Relaxed structures from a DFT study of S on C's site at the Si core of the basal 30° Shockley partial in SiC (P63mc)

They can include metastable forms and reference structures, such as a clean host or a free molecule. Learned potentials proposed many of the starting structures, and made any amorphous part.

The defect in the dipole's cell (C447SSi448, charge +2), relaxed in r2SCAN:
896
Lattice="19.1785 -20.1684 -0.681 18.2296 20.1684 0.7312 0 0 12.3107" pbc="T T T"
Si 11.867 0.264 0.047
Si 20.8 -2.196 0.131
C 15.393 -0.33 0.088
C 17.273 -17.956 0.191
Si 20.838 -17.333 0.195
C 20.887 -15.443 0.248
C 20.893 -5.354 0.242
Si 19.096 -4.729 0.23
C 19.045 -2.834 0.159
C 24.38 -2.807 0.162
Si 15.486 -2.218 0.194
C 15.554 -15.432 0.285
Si 19.115 -14.809 0.259
C 19.14 -12.913 0.29
C 24.501 -12.93 0.314
Si 15.586 -12.285 0.325
Si 20.924 -12.293 0.291
C 15.592 -10.402 0.325
C 20.931 -10.399 0.303
Si 17.368 -9.772 0.302
Si 22.71 -9.77 0.324
C 17.361 -7.879 0.285
C 22.704 -7.863 0.318
Si 15.58 -7.26 0.299
Si 20.912 -7.248 0.284
C 15.561 -5.375 0.272
C 26.271 -5.332 0.347
Si 13.778 -4.755 0.312
Si 24.453 -4.716 0.273
C 13.74 -2.862 0.276
Si 10.249 -2.318 0.337
C 13.806 -12.901 0.364
C 10.257 -10.389 0.427
C 26.287 -10.41 0.384
Si 12.037 -9.771 0.376
C 12.033 -7.891 0.357
Si 10.253 -7.283 0.417
Si 26.274 -7.266 0.378
C 10.249 -5.413 0.422
Si 28.072 -9.789 0.45
C 28.067 -7.868 0.478
Si 8.479 -4.784 0.496
Si 29.912 -4.715 0.542
C 8.486 -2.906 0.536
C 31.679 -5.354 0.6
C 29.971 -2.801 0.61
Si 8.667 0.246 0.592
C 3.222 -2.845 0.666
Si 5.001 -2.222 0.65
Si 31.808 -2.185 0.679
C 5.074 -0.328 0.748
C 31.894 -0.292 0.835
Si 3.328 0.312 0.777
Si 35.431 0.325 0.837
Si 30.173 0.38 0.892
C 3.426 2.202 0.873
Si 7.051 2.784 0.938
C 8.848 2.114 0.989
C 30.209 2.257 1.021
Si 33.747 2.851 0.96
C 7.09 4.683 0.996
Si 5.303 5.333 0.964
Si 7.111 7.849 1.04
Si 28.485 2.984 1.14
Si 10.698 5.291 1.122
Si 32.022 5.382 1.068
C 10.691 7.208 1.124
C 28.491 4.83 1.162
Si 26.71 5.428 1.239
C 26.709 7.3 1.231
Si 12.475 7.845 1.205
Si 28.488 7.91 1.172
C 12.467 9.749 1.215
Si 24.927 10.402 1.227
C 24.93 12.282 1.223
Si 12.482 12.912 1.247
C 24.999 2.254 1.315
C 12.498 4.682 1.258
C 23.183 4.755 1.321
Si 16.076 5.349 1.328
Si 21.402 5.377 1.342
C 16.053 7.246 1.284
C 21.385 7.266 1.309
Si 17.829 7.876 1.304
Si 23.154 7.901 1.284
C 17.819 9.765 1.292
C 23.15 9.778 1.266
Si 14.253 10.384 1.262
Si 19.599 10.4 1.292
C 14.257 12.288 1.282
C 19.605 12.293 1.299
Si 17.832 12.914 1.308
Si 23.16 12.91 1.27
C 17.856 14.804 1.34
C 23.175 14.792 1.301
Si 16.09 15.436 1.34
Si 21.413 15.431 1.337
Si 25.052 0.369 1.436
C 14.34 2.189 1.423
C 19.705 2.218 1.427
Si 12.523 2.784 1.354
Si 17.913 2.839 1.427
Si 23.217 2.873 1.371
C 17.865 4.727 1.358
C 16.139 17.333 1.401
Si 17.933 17.964 1.417
C 23.336 -0.294 1.524
Si 19.797 0.325 1.534
C 18.007 19.859 1.495
C 18.056 -0.321 1.575
Si 14.448 0.298 1.601
C 19.933 -17.959 1.72
Si 18.172 -17.327 1.739
C 16.39 -2.846 1.733
C 21.723 -2.822 1.695
Si 18.141 -2.208 1.686
Si 23.474 -2.168 1.688
C 12.662 -0.351 1.695
C 18.216 -15.439 1.793
Si 16.449 -14.802 1.824
Si 21.793 -14.818 1.797
C 21.817 -12.918 1.828
Si 18.252 -12.29 1.834
C 18.259 -10.401 1.84
Si 20.036 -9.77 1.839
C 14.694 -7.88 1.847
C 20.029 -7.872 1.825
Si 18.243 -7.254 1.817
C 18.223 -5.365 1.781
C 23.579 -5.332 1.82
Si 16.436 -4.739 1.793
Si 21.768 -4.72 1.776
S 27.224 -2.704 1.784
Si 12.825 -2.234 1.808
C 16.471 -12.911 1.854
Si 12.925 -12.271 1.913
Si 23.604 -12.302 1.85
C 12.928 -10.396 1.906
C 23.607 -10.402 1.869
Si 14.702 -9.769 1.867
Si 25.389 -9.781 1.915
C 25.384 -7.862 1.921
Si 12.912 -7.265 1.883
Si 23.59 -7.242 1.862
C 12.893 -5.379 1.867
Si 27.192 -4.949 1.915
Si 11.112 -4.757 1.944
Si 9.365 -9.771 1.975
C 9.363 -7.897 1.962
Si 7.59 -7.274 2.022
Si 28.986 -7.279 2.037
C 7.598 -5.4 2.045
C 11.066 -2.832 1.951
C 28.997 -5.353 2.056
Si 5.84 -4.749 2.105
Si 7.666 -2.259 2.117
Si 32.595 -4.727 2.163
C 5.877 -2.856 2.163
C 32.646 -2.824 2.234
Si 2.353 -2.209 2.216
Si 29.364 -2.069 2.203
C 7.827 -0.368 2.195
Si 34.454 -2.199 2.269
C 2.422 -0.314 2.293
Si 0.673 0.32 2.316
Si 6.027 0.286 2.277
Si 27.641 0.552 2.35
C 34.53 -0.305 2.367
Si 32.781 0.339 2.405
C 6.126 2.174 2.445
Si 4.345 2.817 2.429
C 29.315 -0.254 2.458
C 32.85 2.223 2.496
C 4.394 4.711 2.487
Si 9.781 2.724 2.619
Si 31.104 2.874 2.566
C 9.792 4.643 2.625
C 31.127 4.755 2.613
Si 8.001 5.303 2.559
C 8.008 7.218 2.585
C 27.625 2.363 2.704
Si 29.373 5.426 2.693
C 29.377 7.298 2.703
Si 9.794 7.838 2.653
C 9.789 9.749 2.681
Si 11.577 10.374 2.747
Si 25.854 2.927 2.824
C 25.83 4.792 2.796
Si 13.395 5.326 2.799
Si 24.053 5.403 2.844
C 13.376 7.229 2.76
C 24.044 7.283 2.82
Si 15.156 7.863 2.811
Si 20.493 7.887 2.846
Si 25.818 7.909 2.776
C 15.146 9.757 2.807
C 20.487 9.771 2.829
C 25.816 9.779 2.758
Si 16.929 10.392 2.829
Si 22.263 10.405 2.809
C 11.583 12.286 2.774
C 16.935 12.29 2.843
C 22.269 12.291 2.811
Si 15.16 12.911 2.831
Si 20.498 12.915 2.839
C 11.607 2.135 2.896
C 22.355 2.233 2.929
C 15.191 4.713 2.867
C 20.527 4.738 2.893
Si 18.743 5.363 2.89
C 18.722 7.256 2.85
C 15.184 14.806 2.864
C 20.519 14.801 2.87
Si 18.755 15.435 2.889
C 18.799 17.329 2.947
C 26.046 -0.233 3.001
Si 22.431 0.345 3.047
C 17.037 2.207 2.975
Si 15.237 2.824 2.95
Si 20.57 2.853 2.952
C 15.401 -0.334 3.131
C 20.694 -0.31 3.092
Si 17.144 0.312 3.088
C 19.044 -2.834 3.239
Si 20.799 -2.196 3.214
C 17.273 -17.955 3.269
Si 20.839 -17.334 3.271
C 20.888 -15.443 3.326
Si 19.115 -14.809 3.337
C 15.561 -5.376 3.346
C 20.893 -5.354 3.322
Si 19.096 -4.73 3.309
C 13.741 -2.867 3.333
C 24.423 -2.791 3.276
Si 15.486 -2.222 3.259
Si 11.79 0.254 3.296
C 15.554 -15.432 3.362
C 13.807 -12.901 3.441
C 19.14 -12.914 3.368
C 24.499 -12.927 3.392
Si 15.586 -12.285 3.401
Si 20.924 -12.293 3.369
C 15.592 -10.402 3.4
C 20.931 -10.399 3.38
Si 17.368 -9.772 3.379
Si 22.71 -9.771 3.402
C 12.033 -7.891 3.434
C 17.361 -7.879 3.361
C 22.703 -7.865 3.396
Si 15.58 -7.26 3.376
Si 20.911 -7.248 3.363
Si 13.78 -4.757 3.384
Si 24.462 -4.706 3.362
C 10.257 -10.387 3.505
C 26.287 -10.41 3.464
Si 12.037 -9.771 3.452
Si 28.073 -9.79 3.533
Si 10.253 -7.285 3.486
Si 26.276 -7.268 3.484
C 10.248 -5.415 3.492
C 26.271 -5.336 3.455
Si 26.11 -2.032 3.496
C 28.069 -7.87 3.558
Si 8.476 -4.79 3.584
Si 29.914 -4.722 3.643
C 8.474 -2.917 3.646
Si 10.228 -2.316 3.598
C 31.681 -5.356 3.678
C 3.222 -2.844 3.738
C 29.988 -2.814 3.741
Si 5.002 -2.222 3.72
Si 31.812 -2.18 3.804
C 5.084 -0.327 3.792
Si 3.332 0.311 3.834
Si 8.593 0.261 3.841
C 31.877 -0.289 3.94
Si 35.434 0.325 3.918
C 3.429 2.201 3.948
Si 30.133 0.383 4.027
Si 7.037 2.799 4.023
Si 33.748 2.852 4.04
Si 5.3 5.338 4.043
C 8.812 2.137 4.086
C 30.213 2.253 4.113
C 7.082 4.693 4.075
Si 32.022 5.381 4.147
Si 7.111 7.848 4.119
C 10.218 -0.507 4.16
Si 28.48 2.936 4.23
C 28.487 4.805 4.243
Si 10.7 5.291 4.197
C 10.692 7.208 4.201
Si 28.488 7.912 4.25
C 12.503 4.687 4.33
Si 26.714 5.423 4.318
C 26.71 7.297 4.308
Si 12.475 7.845 4.285
C 12.468 9.748 4.296
C 23.151 9.778 4.343
Si 14.254 10.383 4.34
Si 24.927 10.403 4.304
C 24.93 12.283 4.299
Si 12.483 12.91 4.33
Si 23.16 12.911 4.345
C 24.995 2.275 4.39
Si 12.536 2.794 4.425
Si 23.215 2.879 4.446
C 17.864 4.726 4.436
C 23.181 4.759 4.398
Si 16.074 5.348 4.406
Si 21.401 5.379 4.419
C 16.052 7.245 4.362
C 21.384 7.267 4.387
Si 17.828 7.876 4.382
Si 23.154 7.901 4.361
C 17.819 9.765 4.37
Si 19.599 10.399 4.37
C 14.258 12.287 4.361
C 19.606 12.292 4.378
Si 17.832 12.913 4.387
C 17.857 14.804 4.418
C 23.176 14.793 4.374
Si 16.091 15.436 4.419
Si 21.413 15.432 4.412
Si 25.089 0.404 4.515
C 14.357 2.191 4.494
C 19.702 2.217 4.506
Si 17.91 2.838 4.505
C 16.141 17.333 4.482
Si 17.934 17.964 4.497
C 23.354 -0.284 4.588
Si 19.786 0.324 4.614
C 18.008 19.859 4.575
C 18.037 -0.319 4.655
Si 14.533 0.298 4.662
C 19.936 -17.96 4.797
Si 18.173 -17.328 4.817
C 16.379 -2.842 4.811
C 21.718 -2.822 4.773
Si 18.133 -2.208 4.764
Si 23.467 -2.168 4.782
C 12.846 -0.367 4.751
C 18.217 -15.439 4.871
Si 16.449 -14.802 4.902
Si 21.79 -14.814 4.875
C 16.47 -12.911 4.932
C 21.816 -12.916 4.906
Si 18.252 -12.29 4.912
Si 23.604 -12.302 4.929
C 18.258 -10.401 4.918
C 23.607 -10.401 4.948
Si 14.707 -9.775 4.944
Si 20.035 -9.771 4.916
C 14.705 -7.893 4.924
C 20.028 -7.873 4.903
Si 18.241 -7.254 4.895
Si 23.589 -7.242 4.941
C 12.927 -5.418 4.944
C 18.219 -5.364 4.858
C 23.579 -5.339 4.897
Si 16.43 -4.737 4.871
Si 21.772 -4.721 4.854
C 27.197 -2.735 4.917
Si 12.871 -2.261 4.881
Si 12.925 -12.27 4.99
C 12.929 -10.395 4.984
Si 25.389 -9.779 4.997
C 9.365 -7.889 5.04
C 25.381 -7.862 5.008
Si 12.929 -7.285 4.961
Si 11.153 -4.837 5.018
Si 27.193 -4.677 4.996
C 11.166 -3.008 5.02
Si 9.366 -9.767 5.053
Si 7.589 -7.276 5.101
Si 28.97 -7.24 5.118
C 7.591 -5.404 5.125
C 28.975 -5.322 5.134
Si 5.83 -4.755 5.184
Si 32.597 -4.73 5.245
C 5.844 -2.87 5.243
Si 7.603 -2.251 5.199
Si 29.039 -2.131 5.248
C 32.66 -2.832 5.323
Si 2.361 -2.209 5.294
C 7.615 -0.358 5.295
Si 34.457 -2.199 5.353
C 2.441 -0.314 5.37
C 34.536 -0.305 5.444
Si 0.681 0.318 5.394
Si 5.93 0.302 5.368
C 29.167 -0.255 5.514
Si 32.791 0.339 5.48
C 6.101 2.188 5.525
Si 4.335 2.829 5.51
C 32.854 2.225 5.575
Si 31.106 2.876 5.645
C 4.388 4.719 5.565
Si 8.003 5.304 5.636
Si 9.8 2.737 5.687
C 9.797 4.651 5.702
C 31.129 4.757 5.692
C 8.009 7.218 5.663
Si 9.795 7.839 5.732
C 27.591 2.376 5.777
Si 29.374 5.427 5.763
C 13.375 7.227 5.84
C 29.378 7.299 5.777
C 9.789 9.749 5.76
C 25.817 9.782 5.835
Si 11.573 10.383 5.825
C 10.244 -0.516 5.899
Si 25.838 2.943 5.9
C 15.189 4.713 5.948
C 25.823 4.804 5.876
Si 13.393 5.323 5.881
Si 24.05 5.409 5.922
C 18.722 7.256 5.928
C 24.043 7.288 5.898
Si 15.155 7.862 5.889
Si 20.494 7.888 5.923
Si 25.818 7.91 5.853
C 15.145 9.757 5.885
C 20.487 9.772 5.907
Si 16.929 10.392 5.907
Si 22.264 10.405 5.887
C 11.571 12.297 5.851
C 16.935 12.289 5.921
C 22.27 12.293 5.888
Si 15.16 12.91 5.91
Si 20.499 12.916 5.917
C 15.185 14.804 5.942
C 20.521 14.802 5.948
C 25.948 -0.287 6.04
C 11.638 2.154 5.956
C 22.356 2.234 6.005
Si 15.233 2.823 6.031
Si 20.571 2.853 6.029
C 20.527 4.738 5.97
Si 18.743 5.363 5.967
Si 18.756 15.436 5.967
C 18.803 17.331 6.025
Si 22.44 0.345 6.114
Si 27.59 0.563 6.139
C 17.034 2.207 6.057
C 15.392 -0.33 6.242
C 20.699 -0.31 6.165
Si 11.867 0.264 6.202
Si 17.138 0.313 6.186
C 17.273 -17.956 6.348
C 19.043 -2.834 6.314
C 24.426 -2.801 6.342
Si 15.485 -2.218 6.348
Si 20.798 -2.197 6.29
Si 20.838 -17.333 6.35
C 15.554 -15.432 6.441
C 20.888 -15.442 6.404
Si 19.115 -14.808 6.415
C 19.14 -12.913 6.446
Si 20.924 -12.293 6.447
C 17.36 -7.879 6.44
Si 20.912 -7.248 6.44
C 15.56 -5.375 6.427
C 20.893 -5.355 6.398
Si 19.096 -4.73 6.385
Si 24.465 -4.702 6.437
C 13.739 -2.862 6.431
Si 26.199 -2.136 6.38
C 13.806 -12.901 6.52
C 24.501 -12.929 6.469
Si 15.586 -12.285 6.48
C 15.592 -10.402 6.48
C 20.93 -10.399 6.458
C 26.288 -10.409 6.542
Si 12.037 -9.771 6.531
Si 17.367 -9.772 6.458
Si 22.71 -9.77 6.48
C 12.033 -7.891 6.512
C 22.702 -7.864 6.474
Si 15.579 -7.26 6.454
C 26.277 -5.304 6.516
Si 13.778 -4.755 6.467
Si 10.249 -2.318 6.492
C 10.258 -10.388 6.582
Si 28.071 -9.779 6.609
C 28.066 -7.859 6.635
Si 10.253 -7.283 6.573
Si 26.283 -7.225 6.552
C 10.249 -5.413 6.577
Si 8.479 -4.784 6.651
Si 29.903 -4.702 6.708
C 8.486 -2.906 6.691
Si 8.667 0.246 6.747
C 31.675 -5.351 6.755
C 3.222 -2.845 6.821
C 29.944 -2.801 6.769
Si 5.001 -2.222 6.806
Si 31.767 -2.187 6.855
C 5.075 -0.328 6.904
Si 3.328 0.312 6.933
C 31.884 -0.295 6.995
Si 35.431 0.324 6.996
C 3.426 2.202 7.028
Si 30.152 0.354 7.071
C 8.848 2.113 7.145
Si 7.051 2.784 7.093
Si 33.747 2.851 7.119
Si 5.304 5.333 7.119
C 30.204 2.246 7.181
C 7.09 4.683 7.151
Si 32.021 5.381 7.225
Si 7.112 7.851 7.197
Si 28.483 2.981 7.297
C 28.491 4.831 7.317
Si 10.698 5.292 7.278
C 10.691 7.209 7.28
Si 28.489 7.91 7.327
C 12.498 4.682 7.414
Si 26.711 5.431 7.394
C 16.053 7.246 7.439
C 26.709 7.302 7.386
Si 12.474 7.848 7.362
Si 23.153 7.902 7.439
C 12.466 9.752 7.373
C 17.819 9.765 7.448
C 23.15 9.778 7.421
Si 14.252 10.386 7.418
Si 19.599 10.4 7.448
Si 24.927 10.403 7.383
C 14.255 12.29 7.438
C 24.93 12.282 7.378
Si 12.478 12.917 7.407
Si 23.16 12.91 7.425
C 24.996 2.257 7.465
Si 12.523 2.784 7.51
Si 23.217 2.875 7.524
C 17.865 4.727 7.513
C 23.182 4.757 7.476
Si 16.076 5.35 7.483
Si 21.401 5.378 7.497
C 21.384 7.267 7.464
Si 17.828 7.877 7.46
C 19.606 12.293 7.455
Si 17.832 12.914 7.464
C 17.856 14.804 7.496
C 23.176 14.792 7.456
Si 16.09 15.436 7.498
Si 21.414 15.431 7.493
Si 25.061 0.364 7.582
C 14.34 2.19 7.578
C 19.703 2.218 7.582
Si 17.912 2.84 7.582
C 16.142 17.332 7.562
Si 17.933 17.964 7.576
C 18.053 -0.321 7.729
C 23.335 -0.294 7.676
Si 19.793 0.326 7.688
C 18.008 19.859 7.652
C 21.719 -2.823 7.848
Si 18.137 -2.209 7.84
Si 23.48 -2.177 7.837
C 12.662 -0.351 7.85
Si 14.448 0.298 7.756
C 19.933 -17.959 7.875
Si 18.172 -17.326 7.894
C 18.217 -15.438 7.948
C 18.222 -5.365 7.935
Si 16.435 -4.739 7.948
Si 21.772 -4.721 7.93
C 16.387 -2.846 7.887
Si 16.45 -14.802 7.979
Si 21.793 -14.817 7.952
C 16.471 -12.911 8.01
C 21.818 -12.917 7.983
Si 18.252 -12.29 7.99
Si 23.605 -12.3 8.006
C 18.259 -10.402 7.995
C 23.609 -10.399 8.024
Si 14.702 -9.769 8.022
Si 20.035 -9.771 7.994
C 14.694 -7.88 8.002
C 20.028 -7.873 7.98
Si 12.912 -7.264 8.039
Si 18.243 -7.254 7.972
Si 23.592 -7.239 8.017
C 12.893 -5.379 8.023
C 23.577 -5.337 7.975
C 27.21 -2.725 7.963
Si 12.825 -2.234 7.963
Si 12.925 -12.27 8.069
C 12.928 -10.396 8.062
Si 9.365 -9.771 8.13
Si 25.391 -9.771 8.07
C 9.363 -7.897 8.117
C 25.385 -7.852 8.077
Si 11.112 -4.757 8.099
Si 27.192 -4.665 8.06
C 11.066 -2.832 8.106
Si 7.59 -7.274 8.177
Si 28.969 -7.232 8.192
C 7.599 -5.4 8.2
C 28.975 -5.318 8.211
Si 5.84 -4.749 8.261
Si 32.589 -4.724 8.319
C 5.877 -2.856 8.319
Si 7.666 -2.259 8.272
Si 29.058 -2.153 8.307
C 32.636 -2.826 8.389
Si 2.354 -2.209 8.372
Si 34.443 -2.199 8.425
C 7.827 -0.368 8.35
C 2.423 -0.314 8.449
Si 6.027 0.286 8.432
C 34.525 -0.305 8.522
Si 0.674 0.32 8.472
Si 27.632 0.559 8.498
C 29.27 -0.29 8.61
Si 32.772 0.335 8.559
C 6.126 2.174 8.6
Si 4.345 2.818 8.585
C 4.394 4.712 8.643
C 32.848 2.222 8.652
Si 31.099 2.869 8.721
Si 8.002 5.303 8.714
C 8.009 7.218 8.74
Si 9.781 2.724 8.775
C 9.792 4.644 8.781
C 31.126 4.753 8.769
Si 29.372 5.425 8.849
Si 9.794 7.842 8.809
C 9.788 9.753 8.836
C 27.618 2.372 8.859
C 25.827 4.798 8.95
C 13.376 7.23 8.916
C 29.377 7.298 8.858
Si 25.818 7.909 8.932
C 25.816 9.78 8.914
Si 11.571 10.386 8.902
C 11.57 12.299 8.929
Si 25.851 2.934 8.971
C 15.191 4.713 9.023
C 20.526 4.739 9.048
Si 13.395 5.327 8.955
Si 18.743 5.364 9.045
Si 24.052 5.405 8.998
C 18.721 7.256 9.005
C 24.043 7.286 8.975
Si 15.155 7.864 8.966
Si 20.493 7.888 9.001
C 15.145 9.758 8.962
C 20.487 9.772 8.985
Si 16.928 10.393 8.984
Si 22.263 10.405 8.965
C 16.933 12.291 8.998
C 22.269 12.291 8.966
Si 15.157 12.912 8.987
Si 20.498 12.915 8.995
C 15.181 14.807 9.019
C 20.519 14.801 9.026
Si 18.755 15.435 9.044
C 26.045 -0.241 9.132
C 11.607 2.135 9.052
C 17.036 2.207 9.131
C 22.352 2.235 9.081
Si 15.236 2.824 9.105
Si 20.569 2.854 9.106
C 18.801 17.329 9.103
C 20.689 -0.31 9.244
Si 17.143 0.312 9.243
Si 22.426 0.346 9.191
C 15.401 -0.334 9.287
C 17.273 -17.955 9.424
Si 20.839 -17.333 9.426
C 19.038 -2.835 9.392
C 24.436 -2.787 9.409
Si 15.486 -2.222 9.414
Si 20.791 -2.196 9.359
Si 26.215 -2.108 9.386
C 15.554 -15.431 9.517
C 20.888 -15.443 9.481
Si 19.115 -14.809 9.492
C 19.141 -12.914 9.523
C 24.499 -12.926 9.547
Si 20.924 -12.293 9.524
C 20.93 -10.4 9.535
Si 17.368 -9.772 9.535
C 17.361 -7.879 9.516
C 22.701 -7.866 9.55
Si 15.58 -7.26 9.532
Si 20.911 -7.249 9.517
C 15.561 -5.376 9.502
C 20.891 -5.356 9.475
Si 13.78 -4.757 9.54
Si 19.095 -4.73 9.463
Si 24.47 -4.697 9.507
C 13.74 -2.867 9.489
Si 11.79 0.254 9.451
C 13.807 -12.9 9.596
Si 15.586 -12.285 9.556
C 15.592 -10.402 9.555
C 26.288 -10.409 9.617
Si 12.037 -9.771 9.607
Si 22.71 -9.771 9.556
C 12.033 -7.891 9.589
Si 10.253 -7.285 9.641
Si 26.283 -7.225 9.621
C 10.248 -5.415 9.647
C 26.278 -5.304 9.59
C 10.257 -10.387 9.66
Si 28.071 -9.778 9.684
C 28.066 -7.857 9.712
Si 8.476 -4.79 9.74
C 31.673 -5.351 9.833
Si 29.9 -4.702 9.783
C 8.474 -2.917 9.802
Si 10.228 -2.316 9.753
C 3.223 -2.844 9.893
C 29.936 -2.802 9.86
Si 5.003 -2.222 9.875
Si 31.76 -2.183 9.932
C 5.084 -0.327 9.947
Si 3.333 0.311 9.989
Si 8.594 0.261 9.996
C 31.862 -0.291 10.09
Si 35.433 0.325 10.07
C 3.429 2.201 10.103
Si 30.111 0.363 10.155
C 8.812 2.137 10.241
Si 7.037 2.799 10.178
Si 33.747 2.852 10.192
C 7.082 4.693 10.23
Si 5.3 5.338 10.198
C 10.218 -0.507 10.316
C 30.206 2.244 10.264
Si 32.022 5.382 10.3
Si 7.111 7.851 10.273
Si 28.477 2.935 10.381
C 28.486 4.804 10.399
Si 10.7 5.292 10.351
C 10.692 7.209 10.355
Si 12.474 7.847 10.439
Si 28.487 7.912 10.405
C 12.466 9.752 10.45
C 24.992 2.28 10.534
C 12.503 4.687 10.485
Si 26.712 5.422 10.472
C 16.053 7.245 10.517
C 21.384 7.268 10.542
C 26.71 7.297 10.464
Si 17.828 7.876 10.537
Si 23.153 7.902 10.516
C 17.819 9.765 10.525
C 23.151 9.778 10.498
Si 14.252 10.386 10.495
Si 19.599 10.4 10.525
Si 24.927 10.403 10.46
C 14.254 12.29 10.516
C 19.605 12.292 10.533
C 24.93 12.283 10.455
Si 12.477 12.918 10.482
Si 17.832 12.914 10.541
Si 23.161 12.911 10.501
C 23.176 14.793 10.529
Si 25.082 0.41 10.612
Si 12.536 2.794 10.581
Si 23.214 2.881 10.597
C 17.864 4.726 10.592
C 23.179 4.761 10.553
Si 16.075 5.348 10.561
Si 21.4 5.38 10.574
C 17.856 14.804 10.573
Si 16.089 15.436 10.572
Si 21.414 15.432 10.568
C 16.141 17.332 10.633
C 23.349 -0.282 10.731
C 14.357 2.191 10.65
C 19.702 2.217 10.661
Si 17.911 2.838 10.66
Si 17.933 17.964 10.65
C 18.007 19.859 10.729
C 18.037 -0.319 10.81
Si 14.534 0.298 10.818
Si 19.786 0.324 10.767
C 21.708 -2.823 10.916
Si 18.133 -2.208 10.919
Si 23.449 -2.165 10.877
C 12.846 -0.367 10.907
C 19.936 -17.96 10.952
Si 18.173 -17.328 10.971
C 18.217 -15.439 11.026
Si 21.79 -14.814 11.03
C 18.219 -5.364 11.014
C 23.578 -5.34 11.046
Si 16.43 -4.737 11.027
Si 21.77 -4.722 11.004
C 16.379 -2.842 10.967
C 27.191 -2.732 11.023
Si 12.871 -2.261 11.037
Si 16.449 -14.802 11.056
C 16.471 -12.91 11.087
C 21.816 -12.916 11.061
Si 12.925 -12.27 11.145
Si 18.252 -12.29 11.067
Si 23.604 -12.302 11.084
C 12.928 -10.395 11.139
C 18.258 -10.401 11.073
C 23.607 -10.401 11.102
Si 14.707 -9.775 11.1
Si 20.035 -9.771 11.072
Si 25.389 -9.779 11.143
C 14.705 -7.893 11.08
C 20.028 -7.872 11.058
C 25.381 -7.862 11.145
Si 12.929 -7.285 11.117
Si 18.241 -7.254 11.05
Si 23.588 -7.243 11.089
C 12.927 -5.418 11.1
Si 27.188 -4.675 11.127
Si 9.366 -9.767 11.208
C 9.365 -7.889 11.196
Si 11.153 -4.837 11.173
C 11.166 -3.008 11.176
Si 7.589 -7.276 11.256
Si 28.968 -7.237 11.267
C 7.591 -5.405 11.281
C 28.972 -5.316 11.291
Si 5.83 -4.755 11.339
Si 32.595 -4.729 11.391
C 5.845 -2.87 11.398
Si 7.603 -2.251 11.354
Si 2.36 -2.209 11.449
Si 29.035 -2.131 11.378
C 32.653 -2.831 11.453
Si 34.454 -2.199 11.496
C 7.615 -0.358 11.451
C 2.441 -0.314 11.525
Si 0.681 0.318 11.548
Si 5.93 0.302 11.524
C 34.534 -0.305 11.595
Si 32.79 0.34 11.62
C 29.165 -0.257 11.675
C 6.101 2.188 11.68
C 32.852 2.225 11.727
Si 4.335 2.829 11.665
C 4.388 4.719 11.72
Si 9.8 2.737 11.842
Si 31.106 2.878 11.789
C 31.129 4.758 11.844
Si 8.003 5.304 11.791
C 8.009 7.218 11.818
C 27.591 2.372 11.935
C 9.797 4.651 11.857
Si 29.374 5.428 11.916
C 29.378 7.299 11.932
Si 9.794 7.839 11.885
C 9.789 9.75 11.912
C 25.822 4.8 12.031
Si 13.393 5.323 12.035
C 13.375 7.227 11.994
Si 15.155 7.863 12.044
Si 25.818 7.91 12.008
C 15.145 9.757 12.039
C 25.817 9.781 11.991
Si 11.572 10.384 11.979
Si 22.264 10.405 12.042
C 11.57 12.299 12.007
C 22.27 12.293 12.044
C 10.244 -0.516 12.055
C 11.638 2.154 12.111
Si 25.836 2.938 12.051
C 15.19 4.713 12.104
C 20.528 4.738 12.125
Si 18.744 5.363 12.122
Si 24.049 5.407 12.076
C 18.722 7.256 12.083
C 24.043 7.287 12.053
Si 20.494 7.887 12.079
C 20.487 9.772 12.063
Si 16.928 10.392 12.062
C 16.934 12.29 12.075
Si 15.159 12.911 12.063
Si 20.499 12.916 12.072
C 15.183 14.805 12.096
C 20.521 14.802 12.103
Si 18.756 15.436 12.121
Si 26.019 -2.043 12.225
C 25.922 -0.235 12.168
C 17.034 2.207 12.213
C 22.359 2.234 12.16
Si 15.233 2.823 12.186
Si 20.572 2.853 12.184
C 18.802 17.331 12.179
C 20.702 -0.31 12.319
Si 17.139 0.313 12.342
Si 22.442 0.346 12.262
Si 27.593 0.561 12.288
